Relaxed structures: P31c Si3N4(10-10) on P21/c SrNb2O6(010)

2 cells of Si3N4(10-10) on 1 of SrNb2O6(010), with [1-210] along [100]; the film is strained by −0.7% and −2.1% in the plane and +0.9% along its normal. The learned potential PET-MAD placed the film on the substrate, for up to three pairs of terminations. DFT then relaxed up to 6 Å on each side of the interface, with the rest of the substrate held and the rest of the film rigid, and the same atoms of each slab alone.

The interface (96 N, 28 Nb, 84 O, 72 Si and 14 Sr atoms), relaxed in r2SCAN+rVV10:
294
Lattice="7.6884 0 0 0.068 11.0025 0 0 0 53.76" pbc="T T F"
O 0.099 0.201 6.681
O 3.734 0.201 6.686
O 5.832 9.204 7.027
O 0.255 3.302 7.128
O 3.609 3.3 7.116
O 1.987 9.255 7.569
Nb 4.014 9.541 7.678
Nb 7.737 9.536 7.683
Nb 0.029 1.71 7.898
Nb 3.827 1.713 7.896
Sr 5.801 6.055 7.905
O 5.772 1.583 8.007
Sr 1.95 4.874 8.146
O 1.931 1.407 8.488
O 4.091 7.686 8.476
O 7.527 7.682 8.471
O 4.181 10.475 9.205
O 7.539 10.477 9.204
O 4.127 5.146 9.364
O 7.457 5.14 9.372
O 4.099 2.285 9.894
O 7.466 2.269 9.903
O 1.95 6.826 9.863
Nb 3.752 7.103 10.396
Nb 7.729 7.112 10.417
O 1.949 3.935 10.484
Sr 2.001 10.733 10.46
O 5.804 7.087 10.581
Sr 5.778 0.515 10.784
Nb 0.078 3.896 10.79
Nb 4.008 3.913 10.818
O 5.802 4.04 11.409
O 0.438 8.676 11.381
O 3.497 8.668 11.399
O 0.259 5.815 11.83
O 3.66 5.803 11.83
O 0.265 0.287 12.198
O 3.586 0.286 12.192
O 3.467 3.17 12.636
O 5.842 9.581 12.624
O 0.396 3.179 12.665
O 5.764 1.617 13.235
Sr 5.804 5.926 13.222
Nb 4.077 9.429 13.227
Nb 0.148 9.415 13.267
Nb 3.679 1.573 13.613
Nb 7.609 1.587 13.573
Sr 1.952 5.076 13.618
O 1.992 9.386 13.605
O 1.915 1.422 14.215
O 4.289 7.832 14.204
O 7.36 7.824 14.175
O 4.171 10.717 14.647
O 7.491 10.716 14.642
O 4.137 5.216 14.985
O 7.457 5.214 14.991
O 4.255 2.331 15.429
O 1.949 6.923 15.418
O 7.326 2.322 15.458
O 1.958 3.885 16.028
Nb 3.713 7.074 16.02
Sr 1.986 10.578 16.015
Nb 7.643 7.088 16.06
Sr 5.77 0.425 16.411
Nb 0.114 3.914 16.366
Nb 4.043 3.928 16.406
O 5.798 7.118 16.398
O 5.808 4.079 17.009
O 0.43 8.68 16.968
O 3.501 8.671 16.997
O 0.299 5.788 17.435
O 3.62 5.787 17.441
O 0.265 0.287 17.784
O 3.586 0.286 17.779
O 3.467 3.17 18.222
O 5.842 9.581 18.211
O 0.396 3.179 18.251
O 5.764 1.617 18.821
Sr 5.804 5.926 18.808
Nb 4.077 9.429 18.813
Nb 0.148 9.415 18.853
Nb 3.679 1.573 19.199
Nb 7.609 1.587 19.16
Sr 1.952 5.076 19.204
O 1.992 9.386 19.191
O 1.915 1.422 19.802
O 4.289 7.832 19.79
O 7.36 7.824 19.761
O 4.171 10.717 20.234
O 7.491 10.716 20.228
O 7.447 5.118 20.463
O 4.117 5.177 20.496
O 7.309 2.213 21.074
O 4.243 2.271 21.055
O 1.906 6.97 21.116
O 1.958 3.8 21.56
Nb 3.732 7.15 21.595
Sr 2.013 10.645 21.628
Nb 0.073 3.928 21.828
Nb 7.648 7.216 21.782
Nb 4.01 3.952 21.901
O 5.805 7.006 21.901
Sr 5.787 0.259 21.988
O 0.206 9.06 22.168
O 3.674 8.744 22.499
O 5.785 4.021 22.566
O 0.328 5.578 22.896
O 3.638 5.77 22.946
O 3.519 0.317 23.57
O 0.182 0.349 23.66
O 0.432 3.181 23.95
O 3.396 3.316 23.871
O 7.529 7.519 24.012
O 5.73 9.718 24.071
Nb 0.07 9.303 24.268
O 5.761 1.738 24.383
Sr 5.791 5.897 24.372
O 1.977 9.401 24.377
Nb 3.94 1.743 24.63
Nb 3.92 9.235 24.622
Sr 1.955 5.419 24.693
Nb 0.042 1.718 24.899
O 4.048 7.51 24.939
O 1.73 1.091 25.845
O 7.528 9.439 26.151
N 1.503 7.303 26.484
O 4.059 9.867 26.535
N 3.992 1.932 26.635
N 1.58 3.522 26.729
N 6.556 6.92 26.69
N 6.792 2.128 26.812
Si 0.067 8.062 27.046
Si 2.353 2.014 27.089
N 3.929 5.753 27.123
Si 0.117 3.297 27.441
Si 2.549 6.669 27.503
Si 5.308 1.771 27.688
Si 5.335 6.896 27.771
Si 4.329 9.878 28.144
Si 4.311 4.603 28.48
N 5.19 0.311 28.651
N 5.175 8.452 28.652
N 0.189 8.722 28.728
N 5.172 3.125 28.754
N 2.192 1.772 28.855
N 0.126 3.721 29.043
N 5.438 5.747 29.021
N 2.451 7.199 29.091
N 2.845 10.002 29.121
N 2.88 4.514 29.43
Si 1.728 8.72 29.496
Si 1.718 3.275 29.624
Si 6.499 8.69 29.806
Si 2.599 0.486 30.009
Si 6.416 3.291 29.966
Si 2.689 6.011 30.269
Si 5.507 0.469 30.391
Si 5.617 6.038 30.645
N 6.648 1.746 30.722
N 6.704 7.308 30.863
N 6.213 9.969 31.002
N 3.944 0.785 31.09
N 6.153 4.479 31.15
N 1.345 0.262 31.219
N 4.036 6.38 31.22
N 1.405 8.547 31.21
N 1.359 2.999 31.283
N 1.384 5.781 31.337
Si 0.413 1.615 31.687
Si 0.482 7.181 31.722
Si 1.46 4.365 32.311
Si 1.504 9.887 32.261
Si 3.758 0.505 32.84
Si 6.231 4.358 32.816
Si 3.792 6.006 32.84
Si 6.265 9.86 32.816
N 2.98 4.496 33.104
N 3.014 9.997 33.104
N 5.379 0.262 33.384
N 0.143 1.611 33.414
N 5.397 3.013 33.446
N 0.159 4.363 33.416
N 5.413 5.763 33.384
N 0.177 7.113 33.414
N 5.431 8.514 33.446
N 0.192 9.864 33.416
N 2.962 1.744 33.727
N 2.996 7.246 33.727
Si 6.215 1.607 34.012
Si 3.775 3.254 33.989
Si 6.249 7.108 34.012
Si 3.809 8.755 33.989
Si 1.45 1.614 34.543
Si 1.484 7.115 34.543
Si 0.452 4.371 35.12
Si 0.486 9.872 35.12
N 1.336 0.256 35.576
N 1.374 3.005 35.553
N 1.37 5.757 35.576
N 1.408 8.506 35.553
N 6.139 1.73 35.739
N 3.98 3.579 35.674
N 6.173 7.231 35.739
N 4.014 9.081 35.674
N 6.691 4.486 36.051
N 6.725 9.988 36.051
Si 5.538 3.243 36.334
Si 5.572 8.744 36.334
Si 2.642 3.24 36.709
Si 2.676 8.741 36.709
Si 6.468 0.49 36.889
Si 6.502 5.992 36.889
Si 1.677 0.492 37.264
Si 1.711 5.994 37.264
N 2.832 1.734 37.547
N 2.866 7.235 37.547
N 0.118 0.83 37.922
N 2.31 4.478 37.858
N 0.152 6.331 37.922
N 2.345 9.979 37.858
N 5.201 0.256 38.046
N 5.197 3.01 38.023
N 5.235 5.757 38.046
N 5.231 8.511 38.023
Si 4.281 1.622 38.478
Si 4.315 7.123 38.478
Si 5.311 4.366 39.057
Si 5.345 9.867 39.057
Si 7.602 0.505 39.608
Si 2.386 4.358 39.585
Si 7.636 6.006 39.608
Si 2.421 9.86 39.585
N 6.825 4.496 39.872
N 6.859 9.997 39.872
N 1.535 0.262 40.153
N 3.988 1.611 40.183
N 1.553 3.013 40.215
N 4.003 4.363 40.184
N 1.569 5.763 40.153
N 4.022 7.113 40.183
N 1.587 8.514 40.215
N 4.037 9.864 40.184
N 6.806 1.744 40.495
N 6.84 7.246 40.495
Si 2.371 1.607 40.781
Si 7.619 3.254 40.758
Si 2.405 7.108 40.781
Si 7.653 8.755 40.758
Si 5.294 1.614 41.312
Si 5.328 7.115 41.312
Si 4.278 4.423 41.895
Si 4.311 9.925 41.895
N 5.204 3.036 42.279
N 5.238 8.537 42.279
N 5.178 0.292 42.371
N 0.166 3.57 42.423
N 5.212 5.794 42.371
N 0.2 9.072 42.423
N 2.34 1.712 42.519
N 2.373 7.213 42.519
N 2.829 4.571 42.814
N 2.863 10.072 42.814
Si 1.761 3.258 43.034
Si 1.795 8.759 43.034
Si 6.483 3.243 43.393
Si 6.517 8.744 43.393
Si 2.551 0.518 43.803
Si 2.585 6.019 43.803
Si 5.521 0.501 44.059
Si 5.555 6.003 44.059
N 6.651 1.784 44.313
N 6.685 7.286 44.313
N 6.169 4.458 44.539
N 6.203 9.959 44.539
N 1.614 3.011 44.684
N 1.649 8.513 44.684
N 3.971 0.668 44.847
N 4.005 6.17 44.847
N 1.2 0.321 45.001
N 1.234 5.822 45.001
Si 0.433 1.894 45.241
Si 0.467 7.395 45.241
Si 1.479 4.247 45.903
Si 1.513 9.748 45.903
Si 6.41 4.182 46.208
Si 6.444 9.683 46.208
Si 4.01 5.347 46.404
Si 4.044 10.848 46.404
N 0.065 3.222 46.517
N 0.099 8.724 46.517
N 2.744 4.487 46.922
N 2.778 9.988 46.922
N 5.523 5.201 47.092
N 5.557 10.702 47.092

The strained slab of P31c Si3N4(10-10) alone (96 N and 72 Si atoms), relaxed in r2SCAN+rVV10:
168
Lattice="7.6884 0 0 0.068 11.0025 0 0 0 33.6" pbc="T T F"
N 1.64 2.437 6.499
N 1.674 7.938 6.499
N 6.548 1.757 6.655
N 6.583 7.258 6.655
N 3.891 0.481 7.086
N 3.925 5.982 7.085
Si 0.136 2.586 7.192
Si 0.17 8.086 7.192
Si 2.543 1.435 7.384
Si 2.578 6.936 7.384
Si 5.301 1.505 7.696
Si 5.335 7.006 7.696
Si 4.291 4.656 8.344
Si 4.325 10.157 8.345
N 5.06 3.084 8.588
N 5.094 8.585 8.589
N 0.139 3.42 8.738
N 0.173 8.921 8.738
N 5.447 0.264 8.909
N 5.481 5.765 8.909
N 2.309 1.724 9.053
N 2.343 7.225 9.053
N 2.812 4.547 9.267
N 2.846 10.048 9.267
Si 1.687 3.264 9.538
Si 1.721 8.765 9.538
Si 6.411 3.277 9.791
Si 6.445 8.778 9.791
Si 2.623 0.503 10.197
Si 2.657 6.005 10.197
Si 5.589 0.513 10.561
Si 5.622 6.014 10.561
N 6.654 1.827 10.779
N 6.688 7.328 10.779
N 6.202 4.467 11.076
N 6.236 9.968 11.076
N 3.993 0.811 11.172
N 1.343 3.065 11.226
N 4.027 6.312 11.172
N 1.377 8.566 11.226
N 1.343 0.301 11.314
N 1.377 5.803 11.314
Si 0.417 1.689 11.701
Si 0.451 7.191 11.701
Si 1.456 4.39 12.294
Si 1.49 9.891 12.294
Si 3.756 0.499 12.84
Si 6.228 4.352 12.816
Si 3.79 6 12.84
Si 6.262 9.854 12.816
N 2.978 4.49 13.104
N 3.012 9.991 13.104
N 5.377 0.256 13.384
N 0.141 1.605 13.414
N 5.394 3.007 13.446
N 0.156 4.357 13.416
N 5.411 5.757 13.384
N 0.175 7.107 13.414
N 5.428 8.508 13.446
N 0.19 9.858 13.416
N 2.96 1.738 13.727
N 2.994 7.24 13.727
Si 6.213 1.601 14.012
Si 3.772 3.248 13.989
Si 6.247 7.102 14.012
Si 3.807 8.749 13.989
Si 1.447 1.608 14.543
Si 1.481 7.109 14.543
Si 0.45 4.365 15.119
Si 0.484 9.866 15.119
N 1.334 0.25 15.576
N 1.371 2.999 15.553
N 1.368 5.751 15.576
N 1.405 8.5 15.553
N 6.137 1.724 15.739
N 3.978 3.574 15.674
N 6.171 7.225 15.739
N 4.011 9.075 15.674
N 6.688 4.48 16.051
N 6.722 9.982 16.051
Si 5.535 3.237 16.334
Si 5.569 8.738 16.334
Si 2.639 3.234 16.709
Si 2.674 8.735 16.709
Si 6.466 0.484 16.889
Si 6.5 5.986 16.889
Si 1.675 0.486 17.264
Si 1.709 5.988 17.264
N 2.829 1.728 17.547
N 2.863 7.229 17.547
N 0.115 0.824 17.922
N 2.308 4.472 17.857
N 0.149 6.325 17.922
N 2.342 9.973 17.857
N 5.199 0.25 18.046
N 5.195 3.004 18.023
N 5.233 5.751 18.046
N 5.229 8.505 18.023
Si 4.279 1.616 18.478
Si 4.313 7.117 18.478
Si 5.309 4.36 19.057
Si 5.343 9.861 19.057
Si 7.6 0.499 19.608
Si 2.384 4.352 19.585
Si 7.634 6 19.608
Si 2.418 9.854 19.585
N 6.822 4.49 19.872
N 6.856 9.991 19.872
N 1.533 0.256 20.153
N 3.985 1.605 20.183
N 1.55 3.007 20.214
N 4 4.357 20.184
N 1.567 5.757 20.153
N 4.019 7.107 20.183
N 1.584 8.508 20.214
N 4.034 9.858 20.184
N 6.804 1.738 20.495
N 6.838 7.24 20.495
Si 2.368 1.601 20.78
Si 7.617 3.248 20.758
Si 2.402 7.102 20.78
Si 7.651 8.749 20.758
Si 5.292 1.608 21.312
Si 5.326 7.109 21.312
Si 4.275 4.417 21.895
Si 4.309 9.918 21.895
N 5.202 3.03 22.279
N 5.236 8.531 22.279
N 5.176 0.286 22.371
N 0.164 3.564 22.423
N 5.21 5.788 22.371
N 0.198 9.066 22.423
N 2.337 1.706 22.519
N 2.371 7.207 22.519
N 2.827 4.564 22.814
N 2.861 10.066 22.814
Si 1.759 3.252 23.034
Si 1.793 8.753 23.034
Si 6.481 3.237 23.393
Si 6.515 8.738 23.393
Si 2.549 0.512 23.803
Si 2.583 6.013 23.803
Si 5.519 0.495 24.059
Si 5.553 5.997 24.059
N 6.648 1.778 24.313
N 6.682 7.28 24.313
N 6.166 4.452 24.539
N 6.2 9.953 24.539
N 1.612 3.005 24.683
N 1.646 8.507 24.683
N 3.969 0.662 24.847
N 4.003 6.163 24.847
N 1.197 0.315 25.001
N 1.231 5.816 25.001
Si 0.431 1.888 25.24
Si 0.465 7.389 25.24
Si 1.477 4.24 25.902
Si 1.511 9.742 25.902
Si 6.408 4.176 26.208
Si 6.442 9.677 26.208
Si 4.008 5.341 26.404
Si 4.042 10.842 26.404
N 0.063 3.216 26.517
N 0.097 8.718 26.517
N 2.742 4.481 26.922
N 2.776 9.982 26.922
N 5.521 5.195 27.092
N 5.555 10.696 27.092

The interface (96 N, 28 Nb, 84 O, 72 Si and 14 Sr atoms), relaxed in r2SCAN+rVV10:
294
Lattice="7.6884 0 0 0.068 11.0025 0 0 0 53.76" pbc="T T F"
O 0.099 0.201 7.072
O 3.734 0.201 7.077
O 5.832 9.204 7.418
O 0.255 3.302 7.519
O 3.609 3.3 7.507
O 1.987 9.255 7.961
Nb 4.014 9.541 8.069
Nb 7.737 9.536 8.075
Nb 0.029 1.71 8.29
Nb 3.827 1.713 8.287
Sr 5.801 6.055 8.296
O 5.772 1.583 8.399
Sr 1.95 4.874 8.538
O 1.931 1.407 8.88
O 4.091 7.686 8.867
O 7.527 7.682 8.863
O 4.181 10.475 9.597
O 7.539 10.477 9.595
O 4.127 5.146 9.756
O 7.457 5.14 9.764
O 4.099 2.285 10.286
O 7.466 2.269 10.294
O 1.95 6.826 10.254
Nb 3.752 7.103 10.787
Nb 7.729 7.112 10.808
O 1.949 3.935 10.876
Sr 2.001 10.733 10.851
O 5.804 7.087 10.973
Sr 5.778 0.515 11.175
Nb 0.078 3.896 11.182
Nb 4.008 3.913 11.209
O 5.802 4.04 11.8
O 0.438 8.676 11.772
O 3.497 8.668 11.79
O 0.259 5.815 12.222
O 3.66 5.803 12.222
O 0.265 0.287 12.589
O 3.586 0.286 12.584
O 3.467 3.17 13.027
O 5.842 9.581 13.016
O 0.396 3.179 13.056
O 5.764 1.617 13.626
Sr 5.804 5.926 13.613
Nb 4.077 9.429 13.618
Nb 0.148 9.415 13.658
Nb 3.679 1.573 14.004
Nb 7.609 1.587 13.964
Sr 1.952 5.076 14.009
O 1.992 9.386 13.996
O 1.915 1.422 14.607
O 4.289 7.832 14.595
O 7.36 7.824 14.566
O 4.171 10.717 15.039
O 7.491 10.716 15.033
O 4.137 5.216 15.377
O 7.457 5.214 15.382
O 4.255 2.331 15.82
O 7.326 2.322 15.849
O 1.949 6.923 15.809
O 1.958 3.885 16.419
Nb 3.713 7.074 16.412
Sr 1.986 10.578 16.407
Nb 7.643 7.088 16.451
Sr 5.77 0.425 16.802
Nb 0.114 3.914 16.758
Nb 4.043 3.928 16.797
O 5.798 7.118 16.79
O 5.808 4.079 17.4
O 0.43 8.68 17.359
O 3.501 8.671 17.389
O 0.299 5.788 17.826
O 3.62 5.787 17.832
O 0.265 0.287 18.176
O 3.586 0.286 18.17
O 0.396 3.179 18.643
O 3.467 3.17 18.613
O 5.842 9.581 18.602
O 5.764 1.617 19.213
Sr 5.804 5.926 19.2
Nb 0.148 9.415 19.244
Nb 4.077 9.429 19.205
Nb 3.679 1.573 19.59
Nb 7.609 1.587 19.551
Sr 1.952 5.076 19.596
O 1.992 9.386 19.583
O 1.915 1.422 20.193
O 4.289 7.832 20.182
O 7.36 7.824 20.153
O 4.171 10.717 20.625
O 7.491 10.716 20.62
O 4.123 5.231 20.995
O 7.465 5.218 20.988
O 7.324 2.343 21.439
O 4.244 2.358 21.415
O 1.947 6.919 21.402
Sr 2.005 10.52 21.932
O 1.953 3.862 21.997
Nb 7.648 7.038 22.023
Nb 3.714 7.064 22.016
Sr 5.775 0.427 22.345
Nb 0.126 3.913 22.388
Nb 4.012 3.94 22.42
O 5.812 7.085 22.403
O 0.422 8.677 22.902
O 3.559 8.715 22.893
O 5.795 4.103 22.973
O 0.321 5.78 23.446
O 3.612 5.837 23.479
O 3.626 0.306 23.604
O 0.339 0.369 23.639
O 5.895 9.615 24.203
O 0.339 3.28 24.299
O 3.453 3.323 24.276
O 5.821 1.651 24.701
Sr 5.821 5.895 24.727
Nb 4.06 9.557 24.7
Nb 0.18 9.192 24.794
Nb 7.639 1.516 24.973
O 2.032 9.333 25.002
Nb 3.516 1.597 25.086
O 7.518 7.627 25.541
Sr 1.81 5.08 25.636
O 4.526 7.818 25.719
O 1.792 1.63 25.797
O 4.069 10.862 25.995
O 7.392 10.73 26.194
Si 4.789 2.428 27.213
Si 4.868 7.96 27.312
N 5.268 4.093 27.629
Si 6.541 10.735 27.602
N 0.391 4.83 27.753
N 5.366 9.536 27.788
N 5.848 1.302 28.003
N 5.816 6.751 28.046
N 3.331 2.651 28.202
Si 6.513 5.136 28.166
N 3.377 8.152 28.186
N 2.843 5.426 28.423
N 2.807 10.884 28.587
Si 3.895 4.169 28.738
Si 3.944 9.663 28.783
N 7.589 10.487 28.913
Si 1.209 5.188 29.235
Si 3.028 1.424 29.306
Si 3.031 6.911 29.268
Si 1.399 10.718 29.6
Si 5.934 1.406 29.761
Si 5.901 6.917 29.802
N 6.68 5.381 29.968
N 1.474 6.794 29.958
N 6.79 10.908 30.114
N 1.551 1.331 30.159
N 4.358 1.388 30.423
N 6.778 2.726 30.393
N 4.335 4.14 30.413
N 4.314 6.902 30.443
N 6.794 8.187 30.455
N 4.386 9.625 30.46
N 1.559 4.035 30.551
N 1.641 9.458 30.733
Si 0.716 2.565 30.945
Si 5.966 4.142 30.94
Si 0.745 7.977 30.941
Si 6.01 9.615 30.968
Si 3.014 4.162 31.502
Si 3.118 9.621 31.596
Si 4.036 1.408 32.105
Si 4.06 6.889 32.129
N 3.114 2.781 32.53
N 3.127 0.018 32.568
N 0.513 2.255 32.638
N 3.128 5.51 32.555
N 0.555 7.694 32.644
N 3.2 8.266 32.617
N 6.077 4.08 32.678
N 6.118 9.576 32.7
N 5.495 1.296 33.028
N 5.529 6.797 33.028
Si 6.647 2.539 33.312
Si 6.681 8.04 33.312
Si 1.855 2.542 33.686
Si 1.889 8.044 33.686
Si 5.717 5.292 33.866
Si 5.751 10.793 33.866
Si 2.82 5.29 34.241
Si 2.854 10.791 34.241
N 1.665 4.048 34.524
N 1.699 9.55 34.524
N 2.186 1.304 34.835
N 2.22 6.805 34.835
N 4.379 4.952 34.9
N 4.413 10.453 34.9
N 6.95 0.025 35.023
N 6.988 2.772 35
N 6.984 5.526 35.023
N 7.022 8.273 35
Si 0.216 4.16 35.456
Si 0.25 9.661 35.456
Si 6.874 1.416 36.034
Si 6.908 6.917 36.034
Si 2.11 1.424 36.562
Si 4.583 5.277 36.586
Si 2.144 6.925 36.562
Si 4.617 10.779 36.586
N 5.361 1.286 36.85
N 5.395 6.787 36.85
N 2.928 0.019 37.13
N 2.962 5.52 37.13
N 0.494 1.419 37.161
N 2.944 2.769 37.192
N 0.509 4.171 37.16
N 0.528 6.921 37.161
N 2.978 8.271 37.192
N 0.543 9.672 37.16
N 5.379 4.038 37.473
N 5.413 9.539 37.473
Si 4.566 2.528 37.735
Si 4.6 8.03 37.735
Si 2.126 4.175 37.758
Si 2.16 9.677 37.758
Si 6.891 4.168 38.289
Si 6.925 9.67 38.289
Si 0.2 1.411 38.865
Si 0.234 6.913 38.865
N 6.971 0.025 39.322
N 6.967 2.777 39.299
N 7.005 5.526 39.322
N 7.001 8.278 39.299
N 4.361 2.203 39.42
N 4.395 7.704 39.42
N 2.202 4.053 39.484
N 2.236 9.554 39.484
N 1.65 1.296 39.797
N 1.684 6.797 39.797
Si 2.803 2.539 40.08
Si 2.837 8.04 40.08
Si 5.699 2.542 40.454
Si 5.733 8.044 40.454
Si 1.873 5.292 40.635
Si 1.907 10.793 40.635
Si 6.664 5.29 41.009
Si 6.698 10.791 41.009
N 5.509 4.048 41.293
N 5.544 9.55 41.293
N 6.031 1.304 41.603
N 6.064 6.805 41.603
N 3.116 0.03 41.74
N 0.535 4.952 41.668
N 3.15 5.531 41.74
N 0.569 10.453 41.668
N 3.118 2.765 41.76
N 3.152 8.266 41.76
Si 4.034 4.154 42.183
Si 4.068 9.656 42.183
Si 3.018 1.392 42.78
Si 3.052 6.893 42.78
Si 5.947 1.369 43.323
Si 5.981 6.87 43.323
Si 0.754 5.244 43.395
Si 0.788 10.745 43.395
N 1.586 1.227 43.718
N 1.62 6.729 43.718
N 6.786 5.448 43.844
N 6.82 10.949 43.844
N 4.328 1.36 43.873
N 4.315 4.166 43.862
N 4.362 6.861 43.873
N 4.349 9.667 43.862
N 6.662 2.615 44.219
N 6.696 8.117 44.219
N 1.486 4.033 44.349
N 1.52 9.534 44.349
Si 5.931 4.113 44.382
Si 5.965 9.614 44.382
Si 3.039 4.161 45.033
Si 3.073 9.662 45.033
Si 1.335 2.371 45.061
Si 1.369 7.872 45.061
Si 3.92 1.439 45.548
Si 3.954 6.94 45.548
N 2.915 2.684 45.826
N 2.949 8.185 45.826
Si 6.679 2.344 46.04
Si 6.713 7.845 46.04
N 5.993 3.976 46.19
N 3.485 5.367 46.175
N 6.027 9.477 46.19
N 3.518 10.869 46.175
N 0.474 1.863 46.38
N 0.508 7.365 46.38
N 5.374 1.355 46.542
N 5.408 6.857 46.542
Si 5.082 5.227 46.707
Si 5.116 10.728 46.707

The strained slab of P31c Si3N4(10-10) alone (96 N and 72 Si atoms), relaxed in r2SCAN+rVV10:
168
Lattice="7.6884 0 0 0.068 11.0025 0 0 0 33.6" pbc="T T F"
Si 5.103 2.486 7.252
Si 5.137 7.988 7.253
N 5.428 4.109 7.407
N 5.462 9.61 7.407
N 0.523 4.636 7.55
N 0.557 10.137 7.55
N 6.01 1.234 7.748
N 6.044 6.735 7.748
N 3.504 2.625 7.785
N 3.538 8.126 7.784
Si 6.723 5.11 7.905
Si 6.757 10.611 7.905
N 2.959 5.444 8.119
N 2.993 10.945 8.119
Si 3.969 4.199 8.4
Si 4.003 9.7 8.4
Si 3.049 1.418 8.918
Si 1.376 5.13 8.881
Si 3.084 6.92 8.918
Si 1.41 10.632 8.881
N 1.495 1.285 9.6
Si 5.933 1.377 9.562
N 1.529 6.786 9.6
Si 5.967 6.878 9.562
N 6.703 5.373 9.717
N 6.737 10.874 9.717
N 4.321 1.417 10.098
N 6.791 2.704 10.104
N 4.37 4.113 10.08
N 4.355 6.919 10.098
N 6.825 8.206 10.103
N 4.404 9.615 10.08
N 1.635 3.976 10.21
N 1.669 9.477 10.21
Si 0.76 2.501 10.544
Si 0.794 8.002 10.544
Si 5.991 4.127 10.627
Si 6.025 9.628 10.627
Si 3.055 4.143 11.17
Si 3.089 9.644 11.17
Si 4.033 1.403 11.777
Si 4.067 6.904 11.777
N 3.118 0.011 12.2
N 3.151 2.783 12.216
N 3.152 5.512 12.2
N 3.186 8.284 12.216
N 0.543 2.228 12.264
N 6.092 4.071 12.35
N 0.577 7.73 12.264
N 6.126 9.572 12.35
N 5.511 1.292 12.67
N 5.545 6.794 12.67
Si 6.664 2.536 12.954
Si 6.698 8.037 12.954
Si 1.872 2.539 13.328
Si 1.906 8.04 13.328
Si 5.734 5.288 13.508
Si 5.768 10.79 13.508
Si 2.836 5.286 13.883
Si 2.87 10.787 13.883
N 1.682 4.045 14.166
N 1.716 9.546 14.166
N 2.203 1.3 14.477
N 4.396 4.949 14.541
N 2.237 6.802 14.477
N 4.43 10.45 14.541
N 7.004 2.769 14.642
N 7.038 8.27 14.642
N 6.966 0.022 14.665
N 7 5.523 14.665
Si 0.232 4.157 15.098
Si 0.267 9.658 15.098
Si 6.89 1.413 15.676
Si 6.925 6.914 15.676
Si 2.127 1.42 16.204
Si 4.6 5.274 16.227
Si 2.161 6.922 16.204
Si 4.634 10.775 16.227
N 5.377 1.283 16.491
N 5.411 6.784 16.491
N 2.944 0.016 16.772
N 0.511 1.416 16.803
N 2.961 2.766 16.834
N 0.526 4.167 16.802
N 2.978 5.517 16.772
N 0.545 6.917 16.803
N 2.995 8.267 16.834
N 0.56 9.669 16.802
N 5.395 4.034 17.114
N 5.429 9.536 17.114
Si 4.583 2.525 17.377
Si 2.143 4.172 17.4
Si 4.617 8.026 17.377
Si 2.177 9.673 17.4
Si 6.908 4.165 17.931
Si 6.942 9.666 17.931
Si 0.217 1.408 18.507
Si 0.251 6.909 18.507
N 6.984 2.774 18.941
N 7.018 8.275 18.941
N 6.987 0.021 18.963
N 7.021 5.523 18.963
N 4.378 2.199 19.062
N 2.218 4.049 19.126
N 4.412 7.7 19.062
N 2.252 9.55 19.126
N 1.667 1.292 19.438
N 1.701 6.794 19.438
Si 2.82 2.536 19.722
Si 2.854 8.037 19.722
Si 5.716 2.539 20.096
Si 5.75 8.04 20.096
Si 1.889 5.288 20.276
Si 1.923 10.79 20.276
Si 6.68 5.286 20.651
Si 6.715 10.787 20.651
N 5.526 4.045 20.934
N 5.56 9.546 20.934
N 6.047 1.3 21.245
N 6.081 6.802 21.245
N 0.551 4.949 21.31
N 0.586 10.45 21.31
N 3.132 0.026 21.382
N 3.134 2.762 21.401
N 3.166 5.528 21.382
N 3.168 8.263 21.401
Si 4.051 4.151 21.825
Si 4.085 9.652 21.825
Si 3.034 1.388 22.422
Si 3.068 6.89 22.422
Si 5.963 1.366 22.965
Si 0.771 5.241 23.037
Si 5.997 6.867 22.965
Si 0.805 10.742 23.037
N 1.603 1.224 23.36
N 1.637 6.725 23.36
N 4.344 1.357 23.514
N 4.332 4.162 23.504
N 6.802 5.444 23.485
N 4.378 6.858 23.514
N 4.366 9.664 23.504
N 6.836 10.945 23.485
N 6.679 2.612 23.861
N 6.713 8.113 23.861
N 1.503 4.03 23.99
Si 5.948 4.109 24.023
N 1.537 9.531 23.99
Si 5.982 9.611 24.023
Si 1.351 2.368 24.703
Si 3.055 4.157 24.674
Si 1.385 7.869 24.703
Si 3.089 9.659 24.674
Si 3.936 1.435 25.19
Si 3.97 6.937 25.19
N 2.931 2.681 25.467
N 2.965 8.182 25.467
Si 6.695 2.341 25.681
Si 6.729 7.842 25.681
N 6.01 3.973 25.832
N 3.501 5.364 25.816
N 6.044 9.474 25.832
N 3.535 10.865 25.816
N 0.491 1.86 26.021
N 0.525 7.361 26.021
N 5.391 1.352 26.184
N 5.425 6.853 26.184
Si 5.099 5.224 26.349
Si 5.133 10.725 26.349
